Relaxed structures: Ibam SiS2(110) on I41/a SrMoO4(001)

2 cells of SiS2(110) on 2 of SrMoO4(001), with [001] along [100]; the film is strained by −2.1% and −2.4% in the plane and +1.0% along its normal. The learned potential PET-MAD placed the film on the substrate, for up to three pairs of terminations. DFT then relaxed up to 6 Å on each side of the interface, with the rest of the substrate held and the rest of the film rigid, and the same atoms of each slab alone.

The interface (14 Mo, 56 O, 32 S, 16 Si and 14 Sr atoms), relaxed in r2SCAN+rVV10:
132
Lattice="5.3917 0 0 0 10.7834 0 0 0 53.76" pbc="T T F"
O 4.553 1.185 7.073
O 0.833 4.214 7.07
O 4.553 6.576 7.073
O 0.833 9.606 7.07
Sr 2.691 2.696 8.04
Sr 2.691 8.088 8.04
Mo 5.388 0.002 8.059
Mo 5.388 5.394 8.059
O 1.288 0.849 8.981
O 4.1 4.542 8.979
O 1.288 6.241 8.981
O 4.1 9.933 8.979
O 4.12 1.903 9.998
O 1.27 3.488 9.999
O 4.12 7.295 9.998
O 1.27 8.88 9.999
Sr 2.694 0 10.966
Mo 5.391 2.695 10.957
Sr 2.694 5.392 10.966
Mo 5.391 8.087 10.957
O 0.76 1.437 11.945
O 4.63 3.954 11.945
O 0.76 6.829 11.945
O 4.63 9.346 11.945
O 3.457 1.424 12.967
O 1.934 3.968 12.967
O 3.457 6.816 12.967
O 1.934 9.359 12.967
Sr 0 0 13.947
Mo 2.696 2.696 13.947
Sr 0 5.392 13.947
Mo 2.696 8.088 13.947
O 1.424 1.934 14.927
O 3.968 3.457 14.927
O 1.424 7.326 14.927
O 3.968 8.849 14.927
O 3.968 0.761 15.94
O 1.424 4.63 15.94
O 3.968 6.153 15.94
O 1.424 10.022 15.94
Mo 2.696 0 16.92
Sr 0 2.696 16.92
Mo 2.696 5.392 16.92
Sr 0 8.088 16.92
O 1.934 1.272 17.9
O 3.457 4.12 17.9
O 1.934 6.663 17.9
O 3.457 9.511 17.9
O 4.63 1.272 18.913
O 0.761 4.12 18.913
O 4.63 6.663 18.913
O 0.761 9.512 18.913
Mo 0 0 19.893
Sr 2.696 2.696 19.893
Mo 0 5.392 19.893
Sr 2.696 8.088 19.893
O 1.272 0.761 20.873
O 4.12 4.63 20.873
O 1.272 6.153 20.873
O 4.12 10.022 20.873
O 4.14 1.931 21.89
O 1.253 3.46 21.89
O 4.143 7.327 21.901
O 1.251 8.847 21.901
Mo 0.001 2.695 22.882
Sr 2.701 5.397 22.862
Mo 0.001 8.087 22.899
Sr 2.693 10.776 22.861
O 0.802 1.432 23.847
O 4.594 3.959 23.848
O 0.806 6.818 23.856
O 4.59 9.356 23.856
O 3.547 1.403 24.81
O 1.853 3.988 24.815
O 3.57 6.813 24.829
O 1.827 9.361 24.831
Mo 2.699 2.693 25.725
Mo 2.699 8.086 25.749
Sr 5.385 0.008 25.811
Sr 0.011 5.38 25.811
O 1.518 1.871 26.73
O 3.882 3.511 26.733
O 1.551 7.226 26.76
O 3.848 8.944 26.761
S 4.299 6.564 28.733
S 1.087 9.595 28.734
S 3.822 1.159 28.785
S 1.558 4.213 28.771
Si 0.241 5.41 29.93
Si 2.934 5.397 29.874
Si 5.141 10.74 29.934
Si 2.45 10.752 29.887
S 1.107 1.076 31.11
S 4.272 4.287 31.097
S 1.613 6.56 31.064
S 3.774 9.585 31.069
S 2.705 2.621 33.745
S 0.006 8.013 33.744
S 0.008 4.563 34.907
S 2.704 9.954 34.907
Si 1.357 2.984 35.34
Si 4.05 2.984 35.341
Si 1.354 8.376 35.341
Si 4.052 8.376 35.34
S 0.007 1.405 35.776
S 2.703 6.797 35.776
S 2.703 3.349 36.939
S 0.007 8.741 36.939
S 0.009 5.238 38.601
S 2.705 10.63 38.601
S 0.008 1.794 39.765
S 2.704 7.186 39.765
Si 1.357 0.215 40.197
Si 4.05 0.215 40.199
Si 1.354 5.607 40.199
Si 4.052 5.607 40.197
S 2.703 4.028 40.633
S 0.007 9.42 40.633
S 2.703 0.581 41.797
S 0.007 5.973 41.797
S 0.007 2.539 43.47
S 2.703 7.93 43.47
S 2.702 4.437 44.744
S 0.006 9.829 44.744
Si 1.352 2.835 45.084
Si 4.052 2.833 45.083
Si 1.356 8.225 45.083
Si 4.048 8.227 45.084
S 2.7 1.236 45.444
S 0.004 6.628 45.444
S 0.005 3.12 46.7
S 2.7 8.512 46.7

The strained slab of Ibam SiS2(110) alone (32 S and 16 Si atoms), relaxed in r2SCAN+rVV10:
48
Lattice="5.3917 0 0 0 10.7834 0 0 0 32" pbc="T T F"
S 0.004 0.075 7.076
S 2.701 5.465 7.076
S 2.7 1.961 8.332
S 0.005 7.351 8.331
Si 1.348 0.364 8.69
Si 4.052 0.364 8.69
Si 1.356 5.754 8.69
Si 4.045 5.754 8.69
S 0.005 4.15 9.028
S 2.7 9.544 9.028
S 0.004 0.661 10.307
S 2.701 6.052 10.307
S 2.704 2.602 11.975
S 0.008 7.993 11.976
S 0.008 4.548 13.141
S 2.704 9.94 13.141
Si 1.357 2.97 13.574
Si 4.051 2.97 13.575
Si 1.355 8.361 13.575
Si 4.053 8.361 13.574
S 0.007 1.391 14.01
S 2.703 6.782 14.01
S 2.703 3.335 15.173
S 0.007 8.727 15.173
S 0.009 5.223 16.835
S 2.705 10.615 16.835
S 0.008 1.78 17.999
S 2.704 7.172 17.999
Si 1.357 0.201 18.431
Si 4.051 0.201 18.433
Si 1.355 5.593 18.433
Si 4.053 5.593 18.431
S 2.703 4.014 18.867
S 0.007 9.406 18.867
S 2.703 0.567 20.031
S 0.007 5.958 20.031
S 0.008 2.524 21.704
S 2.704 7.916 21.704
S 2.703 4.423 22.978
S 0.007 9.815 22.978
Si 1.353 2.821 23.318
Si 4.052 2.819 23.317
Si 1.357 8.211 23.317
Si 4.048 8.212 23.318
S 2.7 1.222 23.678
S 0.004 6.614 23.678
S 0.005 3.106 24.934
S 2.701 8.497 24.934
